Relaxed structures from a DFT study of the reaction B(C2H5)3(g) → B(C2H5)2* + C2H5* (dissociative adsorption; B(C2H5)2 goes to the N atom and C2H5 to the Ga atom) at two bonded surface atoms (bare Ga and bare N) on clean GaN(10-10)

They can include metastable forms and reference structures, such as a clean host or a free molecule. Learned potentials proposed many of the starting structures, and made any amorphous part.

A slab (BC6Ga48H31N48), relaxed in r2SCAN+rVV10 with the first 48 atoms held:
134
Lattice="12.7076 0 0 0 10.3482 0 0 0 25" pbc="T T F"
H 0 4.658 6
H 3.177 4.658 6
H 6.354 4.658 6
H 9.531 4.658 6
H 0 9.832 6
H 3.177 9.832 6
H 6.354 9.832 6
H 9.531 9.832 6
H 0 2.281 6.529
H 3.177 2.281 6.529
H 6.354 2.281 6.529
H 9.531 2.281 6.529
H 0 7.455 6.529
H 3.177 7.455 6.529
H 6.354 7.455 6.529
H 9.531 7.455 6.529
Ga 0 0 7.483
Ga 3.177 0 7.483
Ga 6.354 0 7.483
Ga 9.531 0 7.483
N 0 1.949 7.483
N 3.177 1.949 7.483
N 6.354 1.949 7.483
N 9.531 1.949 7.483
Ga 0 5.174 7.483
Ga 3.177 5.174 7.483
Ga 6.354 5.174 7.483
Ga 9.531 5.174 7.483
N 0 7.123 7.483
N 3.177 7.123 7.483
N 6.354 7.123 7.483
N 9.531 7.123 7.483
Ga 1.589 2.587 8.4
Ga 4.765 2.587 8.4
Ga 7.942 2.587 8.4
Ga 11.119 2.587 8.4
N 1.589 4.536 8.4
N 4.765 4.536 8.4
N 7.942 4.536 8.4
N 11.119 4.536 8.4
Ga 1.589 7.761 8.4
Ga 4.765 7.761 8.4
Ga 7.942 7.761 8.4
Ga 11.119 7.761 8.4
N 1.589 9.71 8.4
N 4.765 9.71 8.4
N 7.942 9.71 8.4
N 11.119 9.71 8.4
N 1.591 1.926 10.222
N 4.765 1.922 10.216
N 7.937 1.927 10.223
N 11.116 1.921 10.218
Ga 4.766 5.142 10.238
Ga 11.116 5.136 10.24
N 1.597 7.095 10.224
N 4.765 7.1 10.213
N 7.941 7.096 10.217
N 11.123 7.099 10.223
Ga 1.59 10.305 10.246
Ga 4.765 10.306 10.243
Ga 7.942 10.309 10.245
Ga 11.12 10.303 10.246
Ga 1.595 5.132 10.251
Ga 7.934 5.133 10.251
Ga 3.185 2.58 11.111
Ga 6.344 2.578 11.114
Ga 9.529 2.585 11.105
Ga 12.704 2.584 11.101
N 12.704 4.52 11.149
Ga 0.009 7.757 11.114
Ga 3.186 7.761 11.123
Ga 6.349 7.767 11.104
Ga 9.53 7.76 11.105
N 3.199 4.519 11.181
N 6.332 4.517 11.185
N 9.527 4.521 11.157
N 0.002 9.692 11.161
N 3.178 9.697 11.16
N 6.354 9.704 11.159
N 9.53 9.696 11.162
N 3.189 1.905 12.991
N 6.34 1.92 13.001
N 9.526 1.9 12.996
N 12.695 1.888 12.986
N 0.011 7.078 13.006
N 3.197 7.083 12.998
N 6.352 7.082 12.956
N 9.532 7.079 12.996
Ga 3.167 5.144 13.078
Ga 6.354 5.144 13.079
Ga 9.53 5.135 13.076
Ga 12.696 5.131 13.066
Ga 0.002 10.29 13.085
Ga 3.186 10.292 13.082
Ga 6.345 10.306 13.083
Ga 9.529 10.299 13.087
Ga 1.581 2.696 13.606
Ga 7.941 2.724 13.629
Ga 11.116 2.719 13.631
Ga 7.934 7.895 13.627
Ga 11.123 7.893 13.638
Ga 4.758 2.679 13.731
Ga 1.607 7.885 13.677
Ga 4.787 7.879 13.723
N 1.577 4.482 13.82
N 7.941 4.518 13.873
N 11.115 4.511 13.883
N 1.594 9.687 13.891
N 4.768 9.693 13.898
N 7.936 9.687 13.886
N 11.118 9.684 13.891
N 4.75 4.536 14.031
H 4.681 1.754 15.414
H 2.056 6.307 15.368
H 6.575 6.279 15.442
H 4.986 7.089 15.499
B 4.809 4.836 15.688
H 6.654 3.513 15.901
C 5.601 6.246 15.947
H 2.69 4.078 16.113
C 4.973 2.233 16.391
C 5.658 3.598 16.359
C 3.34 4.905 16.421
C 2.501 6.188 16.368
H 3.076 7.088 16.606
H 5.599 1.438 16.804
H 4.028 2.263 16.936
H 1.652 6.155 17.056
H 5.858 3.846 17.407
C 5.806 6.655 17.404
H 3.546 4.715 17.485
H 6.216 7.663 17.501
H 6.513 5.969 17.876
H 4.877 6.611 17.973

A slab (BC6Ga48H31N48), relaxed in r2SCAN+rVV10 with the first 48 atoms held:
134
Lattice="12.7076 0 0 0 10.3482 0 0 0 25" pbc="T T F"
H 0 4.658 6
H 3.177 4.658 6
H 6.354 4.658 6
H 9.531 4.658 6
H 0 9.832 6
H 3.177 9.832 6
H 6.354 9.832 6
H 9.531 9.832 6
H 0 2.281 6.529
H 3.177 2.281 6.529
H 6.354 2.281 6.529
H 9.531 2.281 6.529
H 0 7.455 6.529
H 3.177 7.455 6.529
H 6.354 7.455 6.529
H 9.531 7.455 6.529
Ga 0 0 7.483
Ga 3.177 0 7.483
Ga 6.354 0 7.483
Ga 9.531 0 7.483
N 0 1.949 7.483
N 3.177 1.949 7.483
N 6.354 1.949 7.483
N 9.531 1.949 7.483
Ga 0 5.174 7.483
Ga 3.177 5.174 7.483
Ga 6.354 5.174 7.483
Ga 9.531 5.174 7.483
N 0 7.123 7.483
N 3.177 7.123 7.483
N 6.354 7.123 7.483
N 9.531 7.123 7.483
Ga 1.589 2.587 8.4
Ga 4.765 2.587 8.4
Ga 7.942 2.587 8.4
Ga 11.119 2.587 8.4
N 1.589 4.536 8.4
N 4.765 4.536 8.4
N 7.942 4.536 8.4
N 11.119 4.536 8.4
Ga 1.589 7.761 8.4
Ga 4.765 7.761 8.4
Ga 7.942 7.761 8.4
Ga 11.119 7.761 8.4
N 1.589 9.71 8.4
N 4.765 9.71 8.4
N 7.942 9.71 8.4
N 11.119 9.71 8.4
N 1.594 1.926 10.226
N 4.764 1.922 10.217
N 7.938 1.927 10.222
N 11.118 1.92 10.218
Ga 1.593 5.132 10.248
Ga 4.765 5.143 10.236
Ga 7.934 5.133 10.249
Ga 11.114 5.136 10.239
N 1.597 7.096 10.224
N 4.765 7.101 10.215
N 7.941 7.096 10.217
N 11.123 7.099 10.223
Ga 1.591 10.306 10.247
Ga 4.765 10.306 10.244
Ga 7.942 10.308 10.245
Ga 11.121 10.303 10.246
Ga 3.188 2.578 11.119
Ga 6.344 2.577 11.112
Ga 9.53 2.585 11.103
Ga 12.706 2.584 11.102
N 12.701 4.52 11.147
Ga 0.01 7.757 11.114
Ga 3.185 7.766 11.121
Ga 6.35 7.768 11.103
Ga 9.53 7.759 11.106
N 3.196 4.518 11.174
N 6.333 4.517 11.18
N 9.526 4.521 11.159
N 0.002 9.692 11.161
N 3.179 9.701 11.165
N 6.354 9.703 11.161
N 9.53 9.694 11.161
N 3.198 1.903 13.012
N 6.34 1.916 12.996
N 9.53 1.898 12.994
N 12.698 1.888 12.988
N 0.011 7.077 13.006
N 3.195 7.089 12.993
N 6.357 7.084 12.958
N 9.531 7.077 12.997
Ga 6.353 5.147 13.069
Ga 9.526 5.131 13.079
Ga 12.691 5.13 13.063
Ga 3.158 5.151 13.059
Ga 0.004 10.29 13.087
Ga 3.187 10.291 13.093
Ga 6.346 10.304 13.086
Ga 9.531 10.298 13.086
Ga 1.584 2.696 13.611
Ga 7.942 2.716 13.623
Ga 11.118 2.718 13.631
Ga 7.937 7.897 13.629
Ga 11.124 7.891 13.638
Ga 4.771 2.684 13.741
Ga 1.606 7.884 13.682
Ga 4.787 7.875 13.715
N 1.574 4.484 13.81
N 7.934 4.509 13.874
N 11.113 4.51 13.885
N 1.593 9.686 13.897
N 4.771 9.686 13.904
N 7.939 9.689 13.887
N 11.119 9.682 13.892
N 4.738 4.557 13.994
H 1.975 6.291 15.341
H 6.65 6.064 15.48
H 5.13 6.973 15.501
B 4.763 4.77 15.648
H 4.855 2.486 15.697
H 6.463 3.259 15.771
C 5.67 6.098 15.974
H 2.626 4.117 16.145
C 5.442 3.348 16.171
C 2.519 6.251 16.297
C 3.31 4.94 16.388
H 3.149 7.142 16.391
H 1.749 6.323 17.07
C 5.878 6.498 17.431
H 3.538 4.805 17.453
H 6.33 7.488 17.528
C 5.459 2.96 17.648
H 5.924 1.987 17.813
H 6.552 5.79 17.916
H 4.943 6.501 17.994
H 4.451 2.926 18.063
H 6.025 3.698 18.219

A slab (BC6Ga48H31N48), relaxed in r2SCAN+rVV10 with the first 48 atoms held:
134
Lattice="12.7076 0 0 0 10.3482 0 0 0 25" pbc="T T F"
H 0 4.658 6
H 3.177 4.658 6
H 6.354 4.658 6
H 9.531 4.658 6
H 0 9.832 6
H 3.177 9.832 6
H 6.354 9.832 6
H 9.531 9.832 6
H 0 2.281 6.529
H 3.177 2.281 6.529
H 6.354 2.281 6.529
H 9.531 2.281 6.529
H 0 7.455 6.529
H 3.177 7.455 6.529
H 6.354 7.455 6.529
H 9.531 7.455 6.529
Ga 0 0 7.483
Ga 3.177 0 7.483
Ga 6.354 0 7.483
Ga 9.531 0 7.483
N 0 1.949 7.483
N 3.177 1.949 7.483
N 6.354 1.949 7.483
N 9.531 1.949 7.483
Ga 0 5.174 7.483
Ga 3.177 5.174 7.483
Ga 6.354 5.174 7.483
Ga 9.531 5.174 7.483
N 0 7.123 7.483
N 3.177 7.123 7.483
N 6.354 7.123 7.483
N 9.531 7.123 7.483
Ga 1.589 2.587 8.4
Ga 4.765 2.587 8.4
Ga 7.942 2.587 8.4
Ga 11.119 2.587 8.4
N 1.589 4.536 8.4
N 4.765 4.536 8.4
N 7.942 4.536 8.4
N 11.119 4.536 8.4
Ga 1.589 7.761 8.4
Ga 4.765 7.761 8.4
Ga 7.942 7.761 8.4
Ga 11.119 7.761 8.4
N 1.589 9.71 8.4
N 4.765 9.71 8.4
N 7.942 9.71 8.4
N 11.119 9.71 8.4
N 1.594 1.927 10.223
N 4.765 1.921 10.215
N 7.941 1.926 10.22
N 11.122 1.923 10.221
Ga 4.765 5.14 10.238
Ga 11.115 5.136 10.238
N 1.596 7.097 10.225
N 4.763 7.098 10.217
N 7.937 7.096 10.219
N 11.119 7.1 10.22
Ga 1.591 10.308 10.247
Ga 4.765 10.305 10.244
Ga 7.942 10.307 10.245
Ga 11.12 10.307 10.246
Ga 1.595 5.132 10.25
Ga 7.933 5.133 10.25
Ga 0.004 2.586 11.109
Ga 3.186 2.579 11.116
Ga 6.348 2.576 11.107
Ga 9.532 2.586 11.104
N 12.702 4.521 11.144
Ga 0.003 7.763 11.104
Ga 3.187 7.762 11.123
Ga 6.346 7.762 11.112
Ga 9.528 7.762 11.103
N 3.198 4.52 11.18
N 6.332 4.516 11.184
N 9.527 4.521 11.154
N 0.002 9.698 11.163
N 3.179 9.696 11.164
N 6.353 9.698 11.16
N 9.531 9.697 11.161
N 0.004 1.902 13.002
N 3.19 1.903 12.994
N 6.357 1.905 12.984
N 9.533 1.902 12.996
N 3.192 7.085 13.009
N 6.345 7.078 12.974
N 9.531 7.081 12.992
N 12.706 7.084 12.991
Ga 3.162 5.144 13.077
Ga 6.349 5.138 13.081
Ga 9.53 5.137 13.071
Ga 12.692 5.138 13.056
Ga 0.003 10.304 13.09
Ga 3.186 10.294 13.089
Ga 6.35 10.296 13.082
Ga 9.53 10.302 13.087
Ga 1.594 2.719 13.647
Ga 7.946 2.723 13.626
Ga 11.122 2.725 13.633
Ga 1.592 7.895 13.637
Ga 7.935 7.89 13.627
Ga 11.118 7.902 13.633
Ga 4.779 2.648 13.712
Ga 4.781 7.878 13.745
N 1.568 4.517 13.821
N 7.942 4.52 13.867
N 11.114 4.518 13.88
N 1.592 9.687 13.894
N 4.771 9.695 13.905
N 7.941 9.681 13.885
N 11.119 9.692 13.893
N 4.741 4.502 14.008
H 4.721 6.852 15.45
H 6.403 6.247 15.521
H 2.825 2.495 15.586
H 6.71 3.411 15.675
B 4.791 4.643 15.675
H 5.24 2.428 15.782
H 2.597 5.181 15.914
C 5.416 6.132 15.989
C 5.727 3.379 16.162
C 3.323 4.507 16.38
C 2.697 3.113 16.494
H 1.625 3.145 16.703
H 3.165 2.51 17.276
H 3.431 4.869 17.41
C 5.494 6.65 17.42
H 5.871 7.674 17.468
C 5.947 3.154 17.658
H 6.344 2.161 17.878
H 4.52 6.631 17.91
H 6.672 3.879 18.033
H 6.168 6.026 18.009
H 5.028 3.286 18.23
